Relaxed point defects in Ba2NbN3 (C2/c)

Each is one defect in a periodic cell, named by the atoms that it adds and removes. Nearby atoms may have rearranged, and its site needn't be the most stable one. Unless it was free, the lattice is the bulk crystal's, which may come from another functional.

One N vacancy (Ba24N35Nb12, charge +3), loosely relaxed in r2SCAN:
71
Lattice="-9.2623 -5.9078 0.0019 -9.2623 5.9078 0.0019 0.3407 0 -13.2737" pbc="T T T"
N -7.67 -4.839 -12.678
N -4.46 1.072 -12.673
N -10.454 0.762 -12.562
Ba -7.397 1.367 -12.419
Ba -10.449 -4.615 -12.343
Ba -13.334 1.25 -12.278
N -7.033 4.09 -11.593
Ba -6.934 -2.409 -11.542
N -4.029 -1.837 -11.547
Ba -13.735 -2.358 -11.381
Ba -10.412 3.617 -11.362
Nb -16.636 0.024 -11.104
Nb -4.303 0.022 -11.094
Nb -10.254 0.126 -10.789
N -6.049 0.09 -10.062
N -9.018 -5.865 -9.971
N -9.018 -1.298 -9.982
N -15.152 0.879 -10.027
N -9.021 1.468 -9.978
N -11.993 0.094 -9.893
N -2.889 0.873 -9.928
Nb -7.789 0.123 -9.164
Nb -13.739 0.025 -8.86
Nb -1.405 0.023 -8.847
Ba -4.304 -2.357 -8.571
Ba -7.638 3.618 -8.592
Ba -11.108 -2.411 -8.411
N -14.015 -1.833 -8.41
N -11.003 4.088 -8.359
Ba -4.711 1.253 -7.675
Ba -7.594 -4.615 -7.606
Ba -10.643 1.366 -7.529
N -7.591 0.758 -7.392
N -10.378 -4.841 -7.27
N -13.583 1.073 -7.28
N -4.712 -1.086 -6.065
N -7.703 4.877 -6.054
N -10.833 -1.088 -6.013
Ba -7.549 -1.383 -5.586
Ba -13.752 -1.348 -5.629
Ba -10.608 4.575 -5.634
N -4.215 1.831 -4.981
N -7.214 -4.057 -4.928
N -10.301 1.818 -4.842
Ba -10.701 -3.58 -4.708
Ba -13.738 2.349 -4.715
Ba -7.57 2.348 -4.679
Nb -4.482 -0.02 -4.488
Nb -16.801 0.007 -4.443
Nb -10.624 -0.049 -4.417
N -3.018 -0.831 -3.365
N -6.149 -0.195 -3.407
N -9.195 -0.959 -3.335
N -15.37 -0.839 -3.312
N -12.239 -0.189 -3.271
N -9.193 5.775 -3.338
Nb -7.762 -0.049 -2.259
Nb -13.907 -0.02 -2.193
Nb -1.585 0.008 -2.233
Ba -7.693 -3.579 -1.973
Ba -10.809 2.345 -1.994
Ba -4.647 2.35 -1.962
N -8.08 1.818 -1.832
N -11.168 -4.055 -1.746
N -14.179 1.829 -1.697
Ba -10.842 -1.384 -1.089
Ba -4.635 -1.35 -1.053
Ba -7.778 4.58 -1.043
N -7.549 -1.087 -0.662
N -13.669 -1.085 -0.616
N -10.682 4.876 -0.623

One N vacancy (Ba24N35Nb12, charge -3), loosely relaxed in r2SCAN:
71
Lattice="-9.2623 -5.9078 0.0019 -9.2623 5.9078 0.0019 0.3407 0 -13.2737" pbc="T T T"
N -7.618 -4.884 -12.692
N -4.408 1.085 -12.681
N -10.384 1.088 -12.489
Ba -7.339 1.378 -12.313
Ba -10.461 -4.556 -12.245
Ba -13.336 1.319 -12.177
N -10.148 -1.909 -11.551
N -3.999 -1.859 -11.557
N -7.032 4.082 -11.521
Ba -7.303 -2.33 -11.389
Ba -10.44 3.593 -11.351
Ba -13.547 -2.356 -11.337
Nb -16.61 0.025 -11.08
Nb -4.326 0.001 -11.089
Nb -10.253 -0.089 -10.938
N -6.05 0.139 -10.099
N -15.116 0.861 -10.006
N -9.006 -5.779 -9.949
N -2.9 0.858 -9.912
N -11.964 0.125 -9.809
Nb -7.752 -0.093 -8.961
Nb -13.691 0 -8.823
Nb -1.407 0.026 -8.831
Ba -4.496 -2.349 -8.574
Ba -10.698 -2.321 -8.52
Ba -7.579 3.59 -8.547
N -7.817 -1.92 -8.354
N -10.979 4.084 -8.392
N -14.025 -1.855 -8.345
Ba -7.552 -4.566 -7.669
Ba -4.651 1.319 -7.728
Ba -10.671 1.378 -7.597
N -7.633 1.088 -7.42
N -10.425 -4.872 -7.221
N -13.608 1.091 -7.234
N -10.855 -1.075 -5.963
N -4.667 -1.055 -6.049
N -7.732 4.829 -5.973
Ba -7.537 -1.32 -5.696
Ba -13.691 -1.335 -5.604
Ba -10.57 4.536 -5.646
N -4.146 1.868 -4.957
N -7.185 -4.039 -4.896
N -10.265 1.83 -4.812
Ba -7.568 2.329 -4.765
Ba -10.627 -3.568 -4.739
Ba -13.723 2.352 -4.739
Nb -4.445 0.017 -4.478
Nb -16.783 0.017 -4.415
Nb -10.617 -0.02 -4.383
N -2.997 -0.844 -3.364
N -6.084 -0.111 -3.362
N -9.169 -0.945 -3.319
N -15.357 -0.834 -3.27
N -12.268 -0.106 -3.272
N -9.177 5.837 -3.32
Nb -7.734 -0.02 -2.25
Nb -13.909 0.02 -2.15
Nb -1.577 0.019 -2.223
Ba -7.7 -3.552 -1.906
Ba -10.774 2.329 -1.86
Ba -4.62 2.366 -1.9
N -11.19 -4.044 -1.751
N -8.089 1.835 -1.83
N -14.228 1.867 -1.669
Ba -4.657 -1.34 -1.025
Ba -7.79 4.543 -0.991
Ba -10.817 -1.312 -0.932
N -7.487 -1.068 -0.668
N -10.646 4.84 -0.657
N -13.681 -1.052 -0.578

One N vacancy (Ba24N35Nb12, charge +1), loosely relaxed in r2SCAN:
71
Lattice="-9.2623 -5.9078 0.0019 -9.2623 5.9078 0.0019 0.3407 0 -13.2737" pbc="T T T"
N -7.56 -4.835 -12.65
N -10.644 1.033 -12.637
N -4.503 1.048 -12.605
Ba -10.45 -4.569 -12.263
Ba -13.505 1.35 -12.259
Ba -7.347 1.36 -12.3
N -3.878 -1.844 -11.551
N -10.088 -1.844 -11.495
N -7.013 4.067 -11.546
Ba -13.589 -2.345 -11.393
Ba -7.374 -2.344 -11.449
Ba -10.414 3.542 -11.346
Nb -16.62 0.006 -11.073
Nb -10.429 0.001 -11.046
Nb -4.274 -0.031 -11.047
N -9.009 -5.811 -9.959
N -8.989 0.958 -9.973
N -5.949 -0.086 -9.907
N -12.084 0.129 -9.936
N -15.196 0.857 -9.932
N -2.858 0.864 -9.923
Nb -7.603 0.104 -8.892
Nb -13.739 0.006 -8.833
Nb -1.387 -0.001 -8.839
Ba -10.922 -2.387 -8.56
Ba -4.341 -2.393 -8.56
Ba -7.545 3.598 -8.546
N -13.967 -1.867 -8.377
N -10.958 4.058 -8.355
Ba -7.617 -4.519 -7.624
Ba -10.643 1.326 -7.615
Ba -4.542 1.292 -7.618
N -10.424 -4.84 -7.265
N -7.389 1.092 -7.313
N -13.54 1.054 -7.247
N -10.809 -1.071 -6.002
N -4.671 -1.069 -6.01
N -7.699 4.907 -6.042
Ba -7.518 -1.372 -5.578
Ba -13.699 -1.346 -5.612
Ba -10.59 4.557 -5.624
N -7.189 -4.022 -4.905
N -10.254 1.838 -4.89
N -4.116 1.84 -4.908
Ba -10.65 -3.55 -4.706
Ba -13.694 2.353 -4.706
Ba -7.548 2.389 -4.685
Nb -16.784 0.034 -4.436
Nb -10.608 -0.009 -4.422
Nb -4.443 -0.007 -4.432
N -6.116 -0.118 -3.352
N -9.165 -0.89 -3.322
N -3 -0.87 -3.323
N -15.357 -0.835 -3.318
N -12.259 -0.11 -3.31
N -9.176 5.819 -3.334
Nb -13.91 0.01 -2.197
Nb -7.744 -0.002 -2.209
Nb -1.565 0.006 -2.208
Ba -7.705 -3.549 -1.936
Ba -10.817 2.361 -1.923
Ba -4.627 2.361 -1.929
N -8.081 1.849 -1.75
N -11.192 -4.062 -1.724
N -14.238 1.858 -1.724
Ba -10.834 -1.353 -0.996
Ba -4.643 -1.343 -1.007
Ba -7.75 4.579 -1.014
N -13.71 -1.064 -0.626
N -7.527 -1.061 -0.627
N -10.616 4.85 -0.634

One N vacancy (Ba24N35Nb12, charge -1), loosely relaxed in r2SCAN:
71
Lattice="-9.2623 -5.9078 0.0019 -9.2623 5.9078 0.0019 0.3407 0 -13.2737" pbc="T T T"
N -7.591 -4.847 -12.668
N -10.691 1.038 -12.64
N -4.493 1.055 -12.631
Ba -7.313 1.363 -12.283
Ba -10.449 -4.547 -12.241
Ba -13.466 1.324 -12.247
N -3.907 -1.863 -11.554
N -9.998 -1.82 -11.479
N -7.02 4.07 -11.55
Ba -13.592 -2.347 -11.353
Ba -7.274 -2.348 -11.424
Ba -10.412 3.541 -11.339
Nb -16.621 0.015 -11.083
Nb -10.399 0.017 -11.031
Nb -4.287 -0.03 -11.047
N -8.939 1.074 -10.067
N -9.008 -5.771 -9.966
N -15.189 0.86 -9.961
N -5.963 -0.086 -9.941
N -12.071 0.105 -9.915
N -2.874 0.856 -9.91
Nb -7.671 0.116 -8.894
Nb -13.745 -0.01 -8.836
Nb -1.381 0.014 -8.835
Ba -4.358 -2.382 -8.598
Ba -10.909 -2.336 -8.554
Ba -7.615 3.582 -8.571
N -14.017 -1.874 -8.38
N -10.904 4.066 -8.364
Ba -7.588 -4.569 -7.647
Ba -10.665 1.28 -7.615
Ba -4.563 1.296 -7.65
N -10.414 -4.838 -7.251
N -7.39 1.092 -7.305
N -13.569 1.046 -7.247
N -10.876 -1.086 -5.955
N -4.633 -1.066 -5.994
N -7.73 4.879 -6.024
Ba -13.687 -1.358 -5.618
Ba -7.486 -1.334 -5.61
Ba -10.601 4.54 -5.64
N -7.205 -4.029 -4.909
N -10.248 1.828 -4.885
N -4.11 1.843 -4.902
Ba -10.63 -3.56 -4.719
Ba -13.715 2.343 -4.748
Ba -7.545 2.362 -4.701
Nb -16.788 0.023 -4.438
Nb -10.61 -0.015 -4.4
Nb -4.429 -0.004 -4.421
N -15.349 -0.856 -3.335
N -9.173 -0.919 -3.306
N -2.991 -0.873 -3.303
N -12.255 -0.091 -3.274
N -6.109 -0.109 -3.349
N -9.165 5.809 -3.31
Nb -13.922 0.006 -2.194
Nb -7.748 -0.001 -2.218
Nb -1.56 0.012 -2.198
Ba -7.716 -3.536 -1.929
Ba -10.816 2.367 -1.917
Ba -4.618 2.351 -1.911
N -8.104 1.853 -1.771
N -11.177 -4.05 -1.722
N -14.264 1.848 -1.723
Ba -10.836 -1.335 -0.969
Ba -4.649 -1.346 -0.988
Ba -7.748 4.571 -1.02
N -13.727 -1.076 -0.623
N -7.523 -1.053 -0.636
N -10.605 4.86 -0.623

One N vacancy (Ba24N35Nb12, charge +2, atomic moments summing to 0.5 μB), loosely relaxed in r2SCAN:
71
Lattice="-9.2623 -5.9078 0.0019 -9.2623 5.9078 0.0019 0.3407 0 -13.2737" pbc="T T T"
N -7.67 -4.851 -12.684
N -4.463 1.059 -12.67
N -10.48 0.834 -12.572
Ba -7.397 1.359 -12.398
Ba -10.449 -4.601 -12.32
Ba -13.346 1.258 -12.273
N -7.041 4.082 -11.606
Ba -6.994 -2.409 -11.491
N -4.027 -1.852 -11.548
Ba -13.72 -2.369 -11.377
Ba -10.398 3.583 -11.358
Nb -16.639 0.012 -11.109
Nb -4.306 0.004 -11.089
Nb -10.264 0.103 -10.821
N -9.02 -5.864 -9.975
N -9.007 -1.364 -9.955
N -6.038 0.061 -10.05
N -15.153 0.863 -10.029
N -9.019 1.449 -9.981
N -12.004 0.065 -9.903
N -2.89 0.855 -9.924
Nb -7.78 0.122 -9.131
Nb -13.738 0.009 -8.865
Nb -1.403 0.009 -8.843
Ba -4.319 -2.367 -8.577
Ba -7.647 3.586 -8.597
Ba -11.056 -2.417 -8.457
N -14.022 -1.846 -8.407
N -11.001 4.078 -8.348
Ba -4.698 1.262 -7.68
Ba -7.596 -4.601 -7.629
Ba -10.643 1.355 -7.554
N -7.564 0.835 -7.373
N -10.374 -4.857 -7.265
N -13.581 1.063 -7.283
N -4.694 -1.083 -6.055
N -7.709 4.88 -6.051
N -10.834 -1.081 -6.01
Ba -7.543 -1.357 -5.61
Ba -13.742 -1.349 -5.634
Ba -10.61 4.571 -5.63
N -4.196 1.837 -4.972
N -7.213 -4.046 -4.941
N -10.304 1.825 -4.852
Ba -10.691 -3.567 -4.715
Ba -13.744 2.351 -4.724
Ba -7.575 2.353 -4.701
Nb -4.474 -0.013 -4.481
Nb -16.802 0.017 -4.45
Nb -10.625 -0.04 -4.417
N -3.017 -0.829 -3.354
N -6.143 -0.177 -3.405
N -9.194 -0.946 -3.337
N -15.372 -0.834 -3.324
N -12.246 -0.174 -3.277
N -9.193 5.794 -3.339
Nb -7.761 -0.04 -2.259
Nb -13.915 -0.014 -2.2
Nb -1.584 0.018 -2.228
Ba -7.7 -3.567 -1.965
Ba -10.808 2.352 -1.977
Ba -4.639 2.352 -1.956
N -8.082 1.825 -1.825
N -11.17 -4.045 -1.738
N -14.193 1.836 -1.708
Ba -10.846 -1.355 -1.063
Ba -4.645 -1.352 -1.046
Ba -7.776 4.575 -1.049
N -7.548 -1.081 -0.666
N -13.692 -1.083 -0.626
N -10.675 4.878 -0.629

One N vacancy (Ba24N35Nb12, charge -2, atomic moments summing to 0.4 μB), relaxed in r2SCAN:
71
Lattice="-9.2623 -5.9078 0.0019 -9.2623 5.9078 0.0019 0.3407 0 -13.2737" pbc="T T T"
N -7.608 -4.882 -12.687
N -4.402 1.091 -12.682
N -10.396 1.093 -12.49
Ba -7.332 1.376 -12.319
Ba -10.465 -4.577 -12.237
Ba -13.362 1.315 -12.18
N -3.994 -1.859 -11.564
N -10.172 -1.923 -11.548
N -7.026 4.082 -11.525
Ba -7.294 -2.331 -11.389
Ba -13.538 -2.351 -11.334
Ba -10.454 3.61 -11.337
Nb -16.607 0.022 -11.076
Nb -4.32 0 -11.094
Nb -10.271 -0.097 -10.953
N -6.04 0.136 -10.101
N -15.115 0.854 -10.001
N -9.005 -5.777 -9.949
N -2.894 0.852 -9.917
N -11.971 0.123 -9.808
Nb -7.736 -0.096 -8.954
Nb -13.694 -0.002 -8.819
Nb -1.409 0.023 -8.832
Ba -4.501 -2.348 -8.576
Ba -7.562 3.599 -8.566
Ba -10.706 -2.337 -8.528
N -7.805 -1.924 -8.361
N -10.988 4.083 -8.383
N -14.027 -1.859 -8.345
Ba -7.545 -4.581 -7.668
Ba -4.643 1.319 -7.728
Ba -10.687 1.377 -7.589
N -7.617 1.09 -7.415
N -10.422 -4.876 -7.219
N -13.616 1.088 -7.23
N -10.853 -1.065 -5.963
N -4.671 -1.051 -6.046
N -7.723 4.833 -5.978
Ba -7.543 -1.325 -5.699
Ba -13.701 -1.336 -5.616
Ba -10.598 4.541 -5.647
N -4.151 1.87 -4.959
N -7.188 -4.043 -4.894
N -10.254 1.836 -4.813
Ba -7.562 2.339 -4.751
Ba -10.64 -3.56 -4.731
Ba -13.734 2.368 -4.735
Nb -4.447 0.021 -4.476
Nb -16.786 0.015 -4.416
Nb -10.612 -0.015 -4.384
N -2.998 -0.826 -3.359
N -6.091 -0.109 -3.367
N -9.173 -0.944 -3.319
N -15.357 -0.823 -3.273
N -12.262 -0.105 -3.268
N -9.178 5.82 -3.318
Nb -7.739 -0.016 -2.251
Nb -13.906 0.02 -2.158
Nb -1.571 0.018 -2.218
Ba -7.704 -3.558 -1.909
Ba -10.786 2.333 -1.879
Ba -4.622 2.364 -1.903
N -8.096 1.837 -1.821
N -11.177 -4.044 -1.742
N -14.21 1.868 -1.672
Ba -4.648 -1.337 -1.02
Ba -7.759 4.546 -0.988
Ba -10.81 -1.32 -0.934
N -7.492 -1.067 -0.674
N -10.643 4.834 -0.657
N -13.675 -1.049 -0.587

One Ba vacancy (Ba23N36Nb12, charge -2), loosely relaxed in r2SCAN:
71
Lattice="-9.2623 -5.9078 0.0019 -9.2623 5.9078 0.0019 0.3407 0 -13.2737" pbc="T T T"
N -4.509 1.041 -12.657
N -10.6 1.047 -12.627
N -7.585 -4.87 -12.496
Ba -10.362 -4.582 -12.289
Ba -13.486 1.283 -12.262
Ba -7.361 1.431 -12.273
N -10.064 -1.885 -11.56
N -3.975 -1.89 -11.581
N -6.897 4.066 -11.562
Ba -7.351 -2.352 -11.519
Ba -13.498 -2.396 -11.371
Ba -10.522 3.547 -11.382
Nb -10.414 -0.043 -11.075
Nb -4.273 -0.028 -11.1
Nb -16.581 -0.043 -10.982
N -12.076 0.05 -9.961
N -2.799 0.841 -10.035
N -5.887 0.101 -9.931
N -9.003 0.837 -9.942
N -15.149 0.864 -9.876
N -9.001 5.837 -9.897
Nb -1.429 -0.049 -8.854
Nb -13.718 -0.046 -8.814
Nb -7.552 -0.019 -8.84
Ba -4.571 -2.404 -8.553
Ba -10.59 -2.363 -8.525
Ba -7.505 3.531 -8.509
N -14.075 -1.897 -8.35
N -7.867 -1.864 -8.363
N -11.134 4.041 -8.359
Ba -7.627 -4.579 -7.661
Ba -10.684 1.378 -7.676
Ba -4.446 1.314 -7.639
N -10.498 -4.864 -7.293
N -7.376 1.053 -7.258
N -13.499 1.008 -7.235
N -10.709 -1.054 -6.071
N -4.668 -1.07 -5.984
N -7.709 4.854 -5.981
Ba -13.768 -1.395 -5.583
Ba -7.545 -1.331 -5.571
Ba -10.695 4.587 -5.615
N -7.278 -4.019 -5.079
N -4.032 1.835 -4.912
N -10.447 1.911 -4.915
Ba -13.823 2.346 -4.671
Ba -7.695 2.399 -4.687
Ba -10.555 -3.498 -4.582
Nb -10.662 0.023 -4.485
Nb -4.448 0.009 -4.41
Nb -16.856 0.109 -4.43
N -9.186 -0.637 -3.361
N -12.235 -0.429 -3.356
N -0.063 -0.079 -3.439
N -3.086 -0.926 -3.258
N -15.341 -0.592 -3.333
N -6.091 -0.042 -3.305
Nb -13.782 -0.01 -2.187
Nb -1.629 -0.007 -2.201
Nb -7.738 0.115 -2.189
Ba -10.861 2.38 -1.921
Ba -4.688 2.363 -1.9
N -7.966 1.992 -1.77
N -11.326 -4.101 -1.725
N -13.643 1.84 -1.719
Ba -10.652 -1.47 -1.064
Ba -4.87 -1.458 -1.07
Ba -7.732 4.82 -1.01
N -13.72 -1.082 -0.598
N -7.613 -0.858 -0.566
N -10.581 4.861 -0.613

One Nb vacancy (Ba24N36Nb11, charge -5), loosely relaxed in r2SCAN:
71
Lattice="-9.2623 -5.9078 0.0019 -9.2623 5.9078 0.0019 0.3407 0 -13.2737" pbc="T T T"
N -10.893 1.09 -12.785
N -4.371 1.092 -12.737
N -7.551 -4.923 -12.647
Ba -13.624 1.411 -12.254
Ba -10.301 -4.484 -12.211
Ba -7.254 1.256 -12.182
N -6.916 4.03 -11.59
N -3.824 -1.901 -11.546
N -10.089 -1.78 -11.53
Ba -10.375 3.519 -11.381
Ba -13.491 -2.366 -11.341
Nb -16.576 -0.048 -11.057
Nb -4.129 -0.003 -11.127
Nb -10.525 0.113 -11.141
Ba -7.455 -1.978 -10.681
N -9.193 1.143 -10.226
N -5.72 0.101 -10.101
N -15.156 0.857 -9.955
N -2.707 0.909 -9.975
N -8.99 5.887 -9.986
N -12.133 0.149 -9.938
Nb -1.375 -0.073 -8.851
Nb -13.749 -0.02 -8.816
Ba -10.7 -2.464 -8.564
Ba -4.393 -2.422 -8.637
Ba -7.586 3.249 -8.614
N -14.059 -1.881 -8.401
N -11.025 3.981 -8.365
N -8.182 -2.336 -8.278
Ba -10.46 1.233 -7.746
Ba -4.758 1.223 -7.732
Ba -7.567 -4.707 -7.629
N -10.397 -4.982 -7.254
N -13.564 1.021 -7.21
N -7.239 1.456 -6.875
Ba -7.587 -1.057 -6.143
N -4.628 -1.074 -5.997
N -10.862 -1.048 -6.02
N -7.808 4.869 -5.929
Ba -13.712 -1.475 -5.656
Ba -10.643 4.54 -5.636
N -3.859 1.826 -4.905
N -10.39 1.867 -4.883
N -7.228 -4.065 -4.824
Ba -10.419 -3.519 -4.822
Ba -13.83 2.369 -4.777
Ba -7.62 2.441 -4.652
Nb -16.796 -0.003 -4.37
Nb -10.657 0.013 -4.439
Nb -4.414 0.047 -4.438
N -15.329 -0.926 -3.313
N -3.029 -0.856 -3.273
N -9.189 -0.819 -3.35
N -12.288 -0.132 -3.297
N -9.192 5.788 -3.274
N -5.997 0.133 -3.217
Nb -13.94 -0.002 -2.2
Nb -1.567 0.028 -2.187
Nb -7.743 0.064 -2.238
Ba -10.876 2.378 -1.918
Ba -4.531 2.358 -1.919
Ba -7.776 -3.526 -1.824
N -14.326 1.853 -1.755
N -11.067 -4.008 -1.707
N -8.213 1.836 -1.608
Ba -10.809 -1.288 -0.997
Ba -4.708 -1.332 -1.021
Ba -7.736 4.507 -0.991
N -7.493 -1.043 -0.72
N -13.741 -1.072 -0.632
N -10.575 4.86 -0.636

One Nb vacancy (Ba24N36Nb11, charge -4, atomic moments summing to 0.7 μB), loosely relaxed in r2SCAN:
71
Lattice="-9.2623 -5.9078 0.0019 -9.2623 5.9078 0.0019 0.3407 0 -13.2737" pbc="T T T"
N -10.865 1.1 -12.771
N -7.547 -4.901 -12.65
N -4.373 1.104 -12.743
Ba -13.61 1.409 -12.26
Ba -10.301 -4.471 -12.213
Ba -7.265 1.298 -12.203
N -6.932 4.049 -11.574
N -3.891 -1.883 -11.531
N -10.057 -1.762 -11.513
Ba -10.432 3.532 -11.385
Ba -13.503 -2.362 -11.338
Nb -16.573 -0.022 -11.064
Nb -4.149 0.027 -11.123
Nb -10.503 0.127 -11.122
Ba -7.445 -1.939 -10.665
N -9.182 1.173 -10.199
N -5.729 0.178 -10.078
N -15.146 0.857 -9.952
N -2.715 0.913 -9.971
N -8.976 5.881 -9.968
N -12.12 0.134 -9.924
Nb -1.377 -0.064 -8.851
Nb -13.744 -0.027 -8.815
Ba -7.574 3.326 -8.712
Ba -10.638 -2.44 -8.57
Ba -4.397 -2.421 -8.622
N -14.087 -1.887 -8.384
N -11.018 3.997 -8.365
N -8.103 -2.359 -8.24
Ba -4.663 1.255 -7.755
Ba -10.474 1.249 -7.727
Ba -7.562 -4.748 -7.628
N -10.422 -4.969 -7.248
N -13.563 1.02 -7.215
N -7.411 1.384 -6.927
Ba -7.574 -1.212 -6.016
N -10.851 -1.065 -6.013
N -4.648 -1.074 -6.013
N -7.786 4.816 -5.927
Ba -13.709 -1.434 -5.636
Ba -10.639 4.528 -5.635
N -3.943 1.831 -4.949
N -10.353 1.856 -4.872
N -7.219 -4.084 -4.841
Ba -10.491 -3.553 -4.789
Ba -13.804 2.35 -4.761
Ba -7.613 2.376 -4.685
Nb -4.424 0.034 -4.452
Nb -16.794 -0.025 -4.375
Nb -10.639 -0.001 -4.434
N -9.175 -0.848 -3.355
N -15.336 -0.928 -3.302
N -3.026 -0.842 -3.287
N -12.278 -0.134 -3.298
N -6.018 0.09 -3.257
N -9.186 5.763 -3.278
Nb -7.744 0.06 -2.254
Nb -13.932 -0.007 -2.198
Nb -1.564 0.024 -2.187
Ba -10.876 2.382 -1.92
Ba -4.545 2.364 -1.923
Ba -7.766 -3.517 -1.832
N -14.31 1.848 -1.756
N -11.073 -4.012 -1.724
N -8.187 1.867 -1.695
Ba -10.796 -1.285 -0.99
Ba -4.702 -1.333 -1.014
Ba -7.735 4.512 -0.994
N -7.498 -1.012 -0.713
N -13.73 -1.072 -0.627
N -10.59 4.867 -0.625

One interstitial N atom (Ba24N37Nb12, charge +1), loosely relaxed in r2SCAN:
73
Lattice="-9.2623 -5.9078 0.0019 -9.2623 5.9078 0.0019 0.3407 0 -13.2737" pbc="T T T"
N -7.559 -4.816 -12.652
N -4.443 1.073 -12.665
N -10.653 1.037 -12.629
Ba -10.445 -4.538 -12.258
Ba -13.507 1.337 -12.262
Ba -7.368 1.4 -12.275
N -7.011 4.084 -11.555
Ba -7.313 -2.343 -11.488
N -10.012 -1.829 -11.462
N -3.995 -1.834 -11.521
Ba -13.621 -2.336 -11.394
Ba -10.462 3.556 -11.351
Nb -16.632 0.017 -11.075
Nb -4.295 0.026 -11.075
Nb -10.415 0.021 -11.033
N -9.023 -5.83 -9.964
N -5.987 0.234 -10.019
N -8.986 0.991 -9.981
N -12.088 0.104 -9.937
N -15.198 0.854 -9.943
N -2.859 0.861 -9.936
Nb -7.587 0.073 -8.871
Nb -13.748 0.002 -8.833
Nb -1.409 -0.026 -8.844
Ba -11.035 -2.433 -8.598
Ba -4.363 -2.395 -8.584
Ba -7.56 3.602 -8.576
N -14.021 -1.862 -8.369
N -8.397 -1.923 -8.415
N -10.954 4.031 -8.366
N -7.124 -1.98 -8.295
Ba -7.657 -4.632 -7.629
Ba -10.659 1.327 -7.628
Ba -4.536 1.291 -7.619
N -10.498 -4.889 -7.255
N -13.517 1.046 -7.25
N -7.406 1.085 -7.323
N -10.775 -1.079 -6.015
N -4.664 -1.054 -5.994
N -7.71 4.849 -5.999
Ba -13.7 -1.35 -5.611
Ba -10.601 4.551 -5.62
Ba -7.485 -1.363 -5.496
N -7.213 -4.034 -4.895
N -10.248 1.831 -4.894
N -4.122 1.851 -4.907
Ba -10.646 -3.562 -4.721
Ba -13.715 2.346 -4.73
Ba -7.549 2.381 -4.661
Nb -16.788 0.015 -4.423
Nb -10.6 -0.013 -4.427
Nb -4.438 0.004 -4.42
N -9.16 -0.874 -3.309
N -2.994 -0.856 -3.314
N -15.349 -0.84 -3.31
N -12.25 -0.113 -3.317
N -6.105 -0.121 -3.327
N -9.169 5.792 -3.311
Nb -13.901 0.012 -2.2
Nb -7.738 0.011 -2.192
Nb -1.558 0.01 -2.198
Ba -7.711 -3.55 -1.939
Ba -10.821 2.365 -1.932
Ba -4.606 2.371 -1.923
N -8.086 1.862 -1.758
N -11.157 -4.048 -1.731
N -14.232 1.856 -1.727
Ba -10.819 -1.347 -0.983
Ba -4.643 -1.344 -1.007
Ba -7.748 4.571 -1.012
N -13.701 -1.056 -0.624
N -7.53 -1.058 -0.617
N -10.632 4.856 -0.616

One interstitial N atom (Ba24N37Nb12, charge +3), loosely relaxed in r2SCAN:
73
Lattice="-9.2623 -5.9078 0.0019 -9.2623 5.9078 0.0019 0.3407 0 -13.2737" pbc="T T T"
N -7.573 -4.685 -12.55
N -10.762 1.004 -12.648
N -4.495 1.02 -12.635
Ba -10.369 -4.635 -12.301
Ba -7.232 1.424 -12.292
N -15.243 -1.435 -12.189
Ba -13.485 1.473 -12.157
N -3.954 -1.868 -11.526
N -10.182 -1.849 -11.452
Ba -7.379 -2.252 -11.289
Ba -10.577 3.509 -11.335
Nb -16.44 0.047 -11.172
Nb -4.247 -0.021 -11.054
Ba -13.022 -2.539 -11.012
Nb -10.443 0.02 -11.033
N -8.84 5.621 -10.148
N -2.725 0.802 -10.01
N -8.958 0.927 -10.006
N -15.234 1.023 -9.962
N -5.874 0.146 -9.91
N -12.105 0.182 -9.926
Nb -1.272 -0.074 -8.93
Nb -13.788 0.05 -8.856
Nb -7.558 0.059 -8.83
Ba -4.497 -2.317 -8.527
N -14.149 -1.803 -8.451
Ba -10.539 -2.324 -8.422
N -7.919 -1.787 -8.355
Ba -7.581 3.585 -8.396
N -11 4.064 -8.369
Ba -7.523 -4.531 -7.619
Ba -10.684 1.341 -7.608
Ba -4.431 1.335 -7.629
N -10.308 -4.892 -7.38
N -13.592 1.051 -7.253
N -7.401 1.103 -7.236
N -10.878 -1.047 -5.961
N -4.682 -1.04 -6.01
N -7.721 4.845 -5.983
Ba -10.687 4.605 -5.656
Ba -13.796 -1.347 -5.623
Ba -7.576 -1.312 -5.613
N -7.238 -4.037 -4.889
N -4.1 1.851 -4.901
N -10.431 1.832 -4.84
Ba -10.671 -3.528 -4.671
Ba -7.666 2.336 -4.7
Ba -13.751 2.372 -4.725
Nb -16.856 0.039 -4.425
Nb -10.721 -0.014 -4.371
Nb -4.507 0.018 -4.429
N -9.281 5.836 -3.36
N -9.254 -0.855 -3.289
N -3.113 -0.88 -3.298
N -6.159 -0.045 -3.293
N -15.436 -0.784 -3.228
N -12.42 -0.188 -3.233
Nb -7.818 0.033 -2.189
Nb -1.678 0.027 -2.241
Nb -14.005 -0.027 -2.113
Ba -7.739 -3.536 -1.932
Ba -10.985 2.322 -1.913
Ba -4.654 2.284 -1.913
N -11.247 -4.039 -1.73
N -14.223 1.795 -1.73
N -8.177 1.869 -1.717
Ba -8.054 4.476 -1.229
Ba -4.736 -1.327 -0.992
Ba -10.777 -1.372 -0.922
N -10.681 4.867 -0.667
N -7.619 -1.009 -0.591
N -13.679 -1.237 -0.291
N -14.947 -1.001 -0.043
